Relaxed surfaces of IrPt3Sb4 (P-3m1)

Miller indices refer to the conventional cell with roughly a = 4.1 Å, c = 11.0 Å. A slab's termination, or an adsorbate's site, needn't be the most stable one. Unless it was free, the lattice is the bulk crystal's, which may come from another functional.

A (10-10) slab (3 Ir, 9 Pt and 12 Sb atoms), relaxed in RPBE:
24
Lattice="4.2125 0 0 0 11.189 0 0 0 24.0484" pbc="T T F"
Sb 0 4.087 7.325
Sb 0 9.87 7.335
Pt 2.106 2.721 8.523
Pt 2.106 5.521 8.488
Pt 2.106 8.358 8.497
Ir 2.106 11.13 8.521
Sb 0 6.949 9.485
Sb 0 1.302 9.567
Sb 2.106 9.876 10.845
Sb 2.106 4.162 10.892
Pt 0 8.402 11.94
Ir 0 0 12.024
Pt 0 5.595 12.024
Pt 0 2.787 12.109
Sb 2.106 1.313 13.203
Sb 2.106 7.027 13.157
Sb 0 9.887 14.482
Sb 0 4.24 14.564
Ir 2.106 0.06 15.527
Pt 2.106 8.468 15.525
Pt 2.106 2.831 15.552
Pt 2.106 5.668 15.56
Sb 0 1.319 16.713
Sb 0 7.102 16.723

A (10-10) slab with H added as an adsorbate (1 H, 6 Ir, 18 Pt and 24 Sb atoms), relaxed in RPBE with the first 28 atoms held:
49
Lattice="8.4251 0 0 0 11.189 0 0 0 24.0484" pbc="T T F"
Sb 0 4.087 6.075
Sb 4.213 4.087 6.075
Sb 0 9.87 6.085
Sb 4.213 9.87 6.085
Pt 2.106 5.521 7.238
Pt 6.319 5.521 7.238
Pt 2.106 8.358 7.247
Pt 6.319 8.358 7.247
Pt 2.106 2.721 7.273
Pt 6.319 2.721 7.273
Ir 2.106 11.13 7.271
Ir 6.319 11.13 7.271
Sb 0 6.949 8.235
Sb 4.213 6.949 8.235
Sb 0 1.302 8.317
Sb 4.213 1.302 8.317
Sb 2.106 4.162 9.642
Sb 6.319 4.162 9.642
Sb 2.106 9.876 9.595
Sb 6.319 9.876 9.595
Pt 0 8.402 10.69
Pt 4.213 8.402 10.69
Ir 0 0 10.774
Ir 4.213 0 10.774
Pt 0 5.595 10.774
Pt 4.213 5.595 10.774
Pt 0 2.787 10.859
Pt 4.213 2.787 10.859
Sb 2.106 7.044 11.926
Sb 6.319 7.04 11.903
Sb 2.106 1.306 11.972
Sb 6.319 1.315 11.957
Sb 0 9.902 13.225
Sb 4.212 9.902 13.226
Sb 0.017 4.22 13.305
Sb 4.195 4.22 13.305
Ir 6.319 0.049 14.277
Pt 2.106 2.8 14.314
Pt 6.318 2.828 14.293
Pt 6.318 5.64 14.275
Pt 2.106 5.661 14.32
Pt 6.319 8.458 14.283
Ir 2.106 0.043 14.407
Pt 2.106 8.439 14.37
Sb 4.247 1.329 15.506
Sb 8.39 1.33 15.507
Sb 4.258 7.041 15.489
Sb 8.379 7.041 15.489
H 2.106 9.891 15.514

A (10-10) slab with H added as an adsorbate (1 H, 6 Ir, 18 Pt and 24 Sb atoms), relaxed in RPBE with the first 28 atoms held:
49
Lattice="8.4251 0 0 0 11.189 0 0 0 24.0484" pbc="T T F"
Sb 0 4.087 6.075
Sb 4.213 4.087 6.075
Sb 0 9.87 6.085
Sb 4.213 9.87 6.085
Pt 2.106 5.521 7.238
Pt 6.319 5.521 7.238
Pt 2.106 8.358 7.247
Pt 6.319 8.358 7.247
Pt 2.106 2.721 7.273
Pt 6.319 2.721 7.273
Ir 2.106 11.13 7.271
Ir 6.319 11.13 7.271
Sb 0 6.949 8.235
Sb 4.213 6.949 8.235
Sb 0 1.302 8.317
Sb 4.213 1.302 8.317
Sb 2.106 4.162 9.642
Sb 6.319 4.162 9.642
Sb 2.106 9.876 9.595
Sb 6.319 9.876 9.595
Pt 0 8.402 10.69
Pt 4.213 8.402 10.69
Ir 0 0 10.774
Ir 4.213 0 10.774
Pt 0 5.595 10.774
Pt 4.213 5.595 10.774
Pt 0 2.787 10.859
Pt 4.213 2.787 10.859
Sb 2.106 7.011 11.929
Sb 6.319 7.024 11.906
Sb 2.106 1.338 11.969
Sb 6.319 1.322 11.956
Sb 0.017 9.896 13.229
Sb 4.196 9.896 13.229
Sb 4.222 4.243 13.299
Sb 8.414 4.243 13.299
Ir 2.107 0.084 14.285
Ir 6.319 0.054 14.265
Pt 6.318 2.834 14.307
Pt 6.318 5.679 14.316
Pt 2.106 8.454 14.287
Pt 6.319 8.48 14.259
Pt 2.105 2.846 14.469
Pt 2.105 5.666 14.468
Sb 4.24 1.297 15.499
Sb 8.398 1.297 15.499
H 2.104 4.262 15.548
Sb 4.245 7.148 15.51
Sb 8.392 7.148 15.51

A (10-10) slab with S added as an adsorbate (6 Ir, 18 Pt, 1 S and 24 Sb atoms), relaxed in RPBE with the first 28 atoms held:
49
Lattice="8.4251 0 0 0 11.189 0 0 0 24.0484" pbc="T T F"
Sb 0 4.087 6.075
Sb 4.213 4.087 6.075
Sb 0 9.87 6.085
Sb 4.213 9.87 6.085
Pt 2.106 5.521 7.238
Pt 6.319 5.521 7.238
Pt 2.106 8.358 7.247
Pt 6.319 8.358 7.247
Pt 2.106 2.721 7.273
Pt 6.319 2.721 7.273
Ir 2.106 11.13 7.271
Ir 6.319 11.13 7.271
Sb 0 6.949 8.235
Sb 4.213 6.949 8.235
Sb 0 1.302 8.317
Sb 4.213 1.302 8.317
Sb 2.106 4.162 9.642
Sb 6.319 4.162 9.642
Sb 2.106 9.876 9.595
Sb 6.319 9.876 9.595
Pt 0 8.402 10.69
Pt 4.213 8.402 10.69
Ir 0 0 10.774
Ir 4.213 0 10.774
Pt 0 5.595 10.774
Pt 4.213 5.595 10.774
Pt 0 2.787 10.859
Pt 4.213 2.787 10.859
Sb 6.319 1.303 11.949
Sb 2.106 7.05 11.912
Sb 6.319 7.073 11.899
Sb 2.106 1.267 12.013
Sb 0.001 9.919 13.225
Sb 4.211 9.919 13.225
Sb 0.038 4.221 13.29
Sb 4.175 4.221 13.29
Pt 6.319 5.65 14.228
Ir 6.319 0.07 14.296
Pt 2.106 2.799 14.34
Pt 6.319 2.85 14.256
Pt 2.106 5.622 14.348
Pt 2.106 8.381 14.281
Pt 6.319 8.464 14.309
Ir 2.106 0.052 14.511
Sb 4.29 1.4 15.53
Sb 8.347 1.4 15.53
Sb 4.279 7.018 15.497
Sb 8.359 7.018 15.497
S 2.106 9.727 16.262

A (10-10) slab with S added as an adsorbate (6 Ir, 18 Pt, 1 S and 24 Sb atoms), relaxed in RPBE with the first 28 atoms held:
49
Lattice="8.4251 0 0 0 11.189 0 0 0 24.0484" pbc="T T F"
Sb 0 4.087 6.075
Sb 4.213 4.087 6.075
Sb 0 9.87 6.085
Sb 4.213 9.87 6.085
Pt 2.106 5.521 7.238
Pt 6.319 5.521 7.238
Pt 2.106 8.358 7.247
Pt 6.319 8.358 7.247
Pt 2.106 2.721 7.273
Pt 6.319 2.721 7.273
Ir 2.106 11.13 7.271
Ir 6.319 11.13 7.271
Sb 0 6.949 8.235
Sb 4.213 6.949 8.235
Sb 0 1.302 8.317
Sb 4.213 1.302 8.317
Sb 2.106 4.162 9.642
Sb 6.319 4.162 9.642
Sb 2.106 9.876 9.595
Sb 6.319 9.876 9.595
Pt 0 8.402 10.69
Pt 4.213 8.402 10.69
Ir 0 0 10.774
Ir 4.213 0 10.774
Pt 0 5.595 10.774
Pt 4.213 5.595 10.774
Pt 0 2.787 10.859
Pt 4.213 2.787 10.859
Sb 2.12 7.046 11.89
Sb 6.305 7.046 11.89
Sb 2.096 1.301 12.032
Sb 6.329 1.301 12.032
Sb 0 9.812 13.119
Sb 0 4.287 13.241
Sb 4.213 4.245 13.294
Sb 4.213 10.071 13.314
Pt 2.117 5.692 14.268
Pt 6.308 5.692 14.268
Pt 2.126 8.489 14.255
Pt 6.299 8.489 14.255
Ir 2.024 0.073 14.427
Ir 6.401 0.073 14.427
Pt 2.122 2.865 14.44
Pt 6.303 2.865 14.44
Sb 0 7.079 15.406
Sb 4.213 1.33 15.499
Sb 4.213 7.116 15.461
S 0 0.015 15.84
Sb 0 2.471 15.999

A (10-10) slab with S added as an adsorbate (6 Ir, 18 Pt, 1 S and 24 Sb atoms), relaxed in RPBE with the first 28 atoms held:
49
Lattice="8.4251 0 0 0 11.189 0 0 0 24.0484" pbc="T T F"
Sb 0 4.087 6.075
Sb 4.213 4.087 6.075
Sb 0 9.87 6.085
Sb 4.213 9.87 6.085
Pt 2.106 5.521 7.238
Pt 6.319 5.521 7.238
Pt 2.106 8.358 7.247
Pt 6.319 8.358 7.247
Pt 2.106 2.721 7.273
Pt 6.319 2.721 7.273
Ir 2.106 11.13 7.271
Ir 6.319 11.13 7.271
Sb 0 6.949 8.235
Sb 4.213 6.949 8.235
Sb 0 1.302 8.317
Sb 4.213 1.302 8.317
Sb 2.106 4.162 9.642
Sb 6.319 4.162 9.642
Sb 2.106 9.876 9.595
Sb 6.319 9.876 9.595
Pt 0 8.402 10.69
Pt 4.213 8.402 10.69
Ir 0 0 10.774
Ir 4.213 0 10.774
Pt 0 5.595 10.774
Pt 4.213 5.595 10.774
Pt 0 2.787 10.859
Pt 4.213 2.787 10.859
Sb 2.106 1.328 11.941
Sb 6.319 1.331 11.947
Sb 2.106 6.997 11.939
Sb 6.319 7.023 11.953
Sb 0.008 9.891 13.209
Sb 4.204 9.891 13.209
Sb 4.25 4.299 13.302
Sb 8.388 4.299 13.302
Pt 2.106 2.842 14.219
Pt 6.319 8.496 14.223
Ir 2.106 0.09 14.263
Ir 6.319 0.073 14.252
Pt 6.319 2.867 14.298
Pt 2.106 5.676 14.302
Pt 2.106 8.531 14.322
Pt 6.319 5.753 14.43
Sb 4.23 1.359 15.435
Sb 8.407 1.359 15.435
Sb 0.156 7.16 15.687
Sb 4.056 7.16 15.687
S 2.106 5.591 16.751
